Relaxed point defects in Co7Ni3 (Amm2)

Each is one defect in a periodic cell, named by the atoms that it adds and removes. Nearby atoms may have rearranged, and its site needn't be the most stable one. Unless it was free, the lattice is the bulk crystal's, which may come from another functional.

One interstitial Ni atom (Co63Ni28, net moment 137.9 μB), relaxed in r2SCAN with the lattice free:
91
Lattice="0 -5.3463 -8.5986 0 -0.0002 -17.1971 10.6687 0 0" pbc="T T T"
Ni 3.549 -4.593 -24.071
Co 1.791 -3.584 -22.418
Co 5.306 -3.584 -22.418
Co 8.883 -3.578 -22.33
Ni 3.549 -3.575 -20.7
Ni 7.1 -3.577 -20.638
Ni 10.667 -3.577 -20.638
Co 3.549 -5.283 -19.003
Ni 1.756 -3.576 -18.954
Ni 5.341 -3.576 -18.954
Co 3.549 -1.865 -19.006
Ni 8.883 -3.577 -18.937
Co 7.127 -1.797 -18.918
Co 10.639 -1.797 -18.918
Co 3.549 -0.18 -17.448
Ni 1.758 -5.316 -17.244
Ni 5.34 -5.316 -17.244
Ni 8.883 -5.345 -17.234
Co 3.549 -3.576 -17.223
Co 7.115 -3.577 -17.236
Co 10.651 -3.577 -17.236
Ni 1.757 -1.837 -17.244
Ni 5.34 -1.837 -17.244
Ni 8.883 -1.807 -17.232
Co 7.127 -0.022 -17.208
Co 10.64 -0.022 -17.208
Co 3.549 -5.331 -15.48
Co 7.163 -5.279 -15.487
Co 10.604 -5.279 -15.487
Co 1.785 -3.574 -15.489
Co 5.313 -3.574 -15.489
Co 8.883 -3.577 -15.493
Co 7.158 -1.87 -15.486
Co 10.608 -1.87 -15.486
Co 3.549 -1.801 -15.481
Co 1.524 -0.165 -15.463
Co 5.573 -0.165 -15.463
Co 8.883 -0.034 -15.48
Co 1.742 -5.31 -13.697
Co 5.355 -5.31 -13.697
Co 3.549 -3.577 -13.739
Co 7.124 -3.576 -13.719
Co 10.642 -3.576 -13.719
Co 1.747 -1.841 -13.694
Co 5.351 -1.841 -13.694
Co 8.883 -1.808 -13.716
Co 7.138 -0.036 -13.716
Co 10.628 -0.036 -13.716
Co 3.549 -0.203 -13.511
Ni 7.125 -5.341 -11.992
Ni 10.641 -5.341 -11.992
Co 1.747 -3.576 -11.987
Co 5.351 -3.576 -11.987
Co 8.883 -3.577 -11.977
Ni 7.126 -1.812 -11.992
Ni 10.64 -1.812 -11.992
Co 1.729 -0.019 -12.03
Co 5.368 -0.019 -12.03
Co 8.883 -0.02 -12.003
Ni 3.549 -5.258 -11.922
Ni 3.549 -1.887 -11.924
Co 0.004 -3.577 -10.265
Co 7.094 -3.577 -10.265
Ni 1.723 -1.798 -10.297
Ni 5.374 -1.798 -10.297
Ni 8.883 -1.8 -10.309
Co 7.126 -0.01 -10.319
Co 10.64 -0.01 -10.319
Co 3.549 -3.575 -10.233
Co 3.549 -1.64 -8.84
Ni 8.883 -3.578 -8.605
Co 7.129 -1.786 -8.61
Co 10.637 -1.786 -8.61
Ni 1.848 -3.576 -8.505
Ni 5.249 -3.576 -8.505
Co 7.136 -3.575 -6.873
Co 10.63 -3.575 -6.873
Co 3.549 -2.536 -6.853
Co 8.883 -1.772 -6.881
Co 1.534 -1.64 -6.869
Co 5.563 -1.64 -6.869
Co 7.137 -1.775 -5.118
Co 10.629 -1.775 -5.118
Co 8.883 0 -5.117
Co 3.549 -1.598 -4.911
Co 1.725 -1.789 -3.429
Co 5.372 -1.789 -3.429
Co 8.883 -1.786 -3.406
Ni 1.724 -0.01 -1.7
Ni 5.374 -0.01 -1.7
Ni 8.883 -0.006 -1.71
